Relaxed structures: β-Al0.25In0.25Ga1.5O3/β-Al1.5Ga0.5O3 on β-Al0.25Ga1.75O3(010)

Each layer is strained to the substrate's lattice, and an alloy is one ordered cell. In a superlattice, the layers' middles were held while the interfaces relaxed.

A superlattice of the two layers (Al25Ga27In4O84), relaxed in r2SCAN:
140
Lattice="5.785 0 0 -2.9179 11.8439 0 0 0 20.9813" pbc="T T T"
Ga 4.316 0.984 0.05
O 2.688 1.896 0.011
In 2.986 4.047 0.004
O 0.065 5.985 0.041
Al -0.053 7.89 0.036
O 0.091 9.825 0.044
Al -1.491 10.729 0.046
O 2.845 6.136 0.101
O 2.68 9.966 0.061
O 4.366 3.912 1.548
O -1.223 7.962 1.52
O 1.29 8.092 1.51
O -1.464 11.688 1.525
Ga 1.283 1.772 1.558
O 1.488 3.809 1.559
Ga 0.047 4.962 1.565
Ga 2.911 7.194 1.583
Al 1.493 9.979 1.559
O 1.359 11.804 1.571
Ga 4.283 0.955 3.111
O 0.111 1.817 3.097
O 2.687 1.89 3.101
In 2.984 4.049 3.089
O 0.093 5.97 3.105
O 2.878 6.17 3.104
Ga -0.075 7.891 3.09
O 0.153 9.842 3.099
O 2.646 9.88 3.097
Ga -1.503 10.72 3.089
Ga 1.274 1.772 4.64
O 1.486 3.806 4.64
O 4.349 3.939 4.64
Ga 0.044 4.955 4.64
Ga 2.905 7.159 4.64
O -1.253 7.975 4.64
O 1.304 8.084 4.64
Al 1.499 9.966 4.64
O -1.469 11.704 4.64
O 1.364 11.786 4.64
Ga 4.285 0.939 6.186
O 0.106 1.82 6.186
O 2.69 1.886 6.186
In 2.981 4.042 6.186
O 0.091 5.961 6.186
O 2.874 6.164 6.186
Ga -0.069 7.885 6.186
O 0.153 9.838 6.186
O 2.642 9.889 6.186
Ga -1.502 10.711 6.186
Ga 1.274 1.787 7.741
O 1.494 3.799 7.746
Ga 0.04 4.936 7.722
Ga 2.903 7.17 7.717
O -1.249 7.97 7.735
O 1.3 8.087 7.74
Al 1.496 9.974 7.735
O -1.463 11.721 7.725
O 1.369 11.804 7.742
O 4.344 3.91 7.753
O 2.852 6.142 9.228
Ga 4.314 0.974 9.279
O 0.151 1.843 9.335
O 2.689 1.891 9.321
In 2.987 4.041 9.322
O 0.064 5.907 9.283
Ga -0.078 7.858 9.287
O 0.149 9.837 9.281
O 2.647 9.921 9.265
Ga -1.493 10.747 9.28
O 4.278 0.002 10.837
Al 1.349 1.789 10.807
Ga 0.02 4.87 10.819
Ga 2.891 7.079 10.797
O -1.262 7.915 10.83
O 1.302 8.065 10.837
Al 1.494 9.994 10.787
O -1.437 11.762 10.819
O 1.531 3.773 10.921
O 4.236 3.954 10.987
O 2.823 5.909 12.227
Al 4.341 1.051 12.26
O 0.172 1.803 12.27
O 2.78 2.005 12.272
Al 2.939 3.99 12.32
O 0.071 5.988 12.268
Al -0.061 7.868 12.279
O 0.086 9.816 12.269
O 2.695 9.978 12.257
Al -1.483 10.753 12.263
O 4.279 0.069 13.726
Al 1.376 1.803 13.719
O 1.575 3.805 13.732
Ga -0.016 4.85 13.714
Ga 2.884 7.003 13.711
O -1.267 7.87 13.725
O 1.296 8.045 13.729
Al 1.49 10.022 13.721
O -1.413 11.756 13.718
O 4.134 3.987 13.753
Al 4.347 1.074 15.178
O 0.175 1.843 15.178
O 2.778 2.023 15.178
Al 2.936 3.998 15.178
O 2.818 5.892 15.178
O 0.049 5.952 15.178
Al -0.069 7.845 15.178
O 0.089 9.821 15.178
O 2.692 10.001 15.178
Al -1.48 10.77 15.178
O 4.278 0.075 16.629
Al 1.381 1.821 16.629
O 1.575 3.801 16.629
O 4.133 3.97 16.629
Ga -0.017 4.834 16.629
Ga 2.884 7.01 16.629
O -1.266 7.874 16.629
O 1.292 8.043 16.629
Al 1.487 10.023 16.629
O -1.411 11.769 16.629
Al 2.934 4.005 18.036
Al 4.34 1.064 18.081
O 0.176 1.797 18.074
O 2.774 2.003 18.084
O 2.828 5.927 18.118
O 0.074 5.996 18.059
Al -0.064 7.87 18.072
O 0.087 9.819 18.07
O 2.697 9.972 18.084
Al -1.484 10.761 18.084
O 4.252 3.962 19.346
O 1.527 3.788 19.406
O 4.268 0.002 19.487
Al 1.355 1.774 19.522
Ga 0.025 4.901 19.517
Ga 2.903 7.105 19.539
O -1.233 7.914 19.548
O 1.288 8.073 19.545
Al 1.491 9.999 19.549
O -1.441 11.724 19.562
O 0.148 1.853 20.971
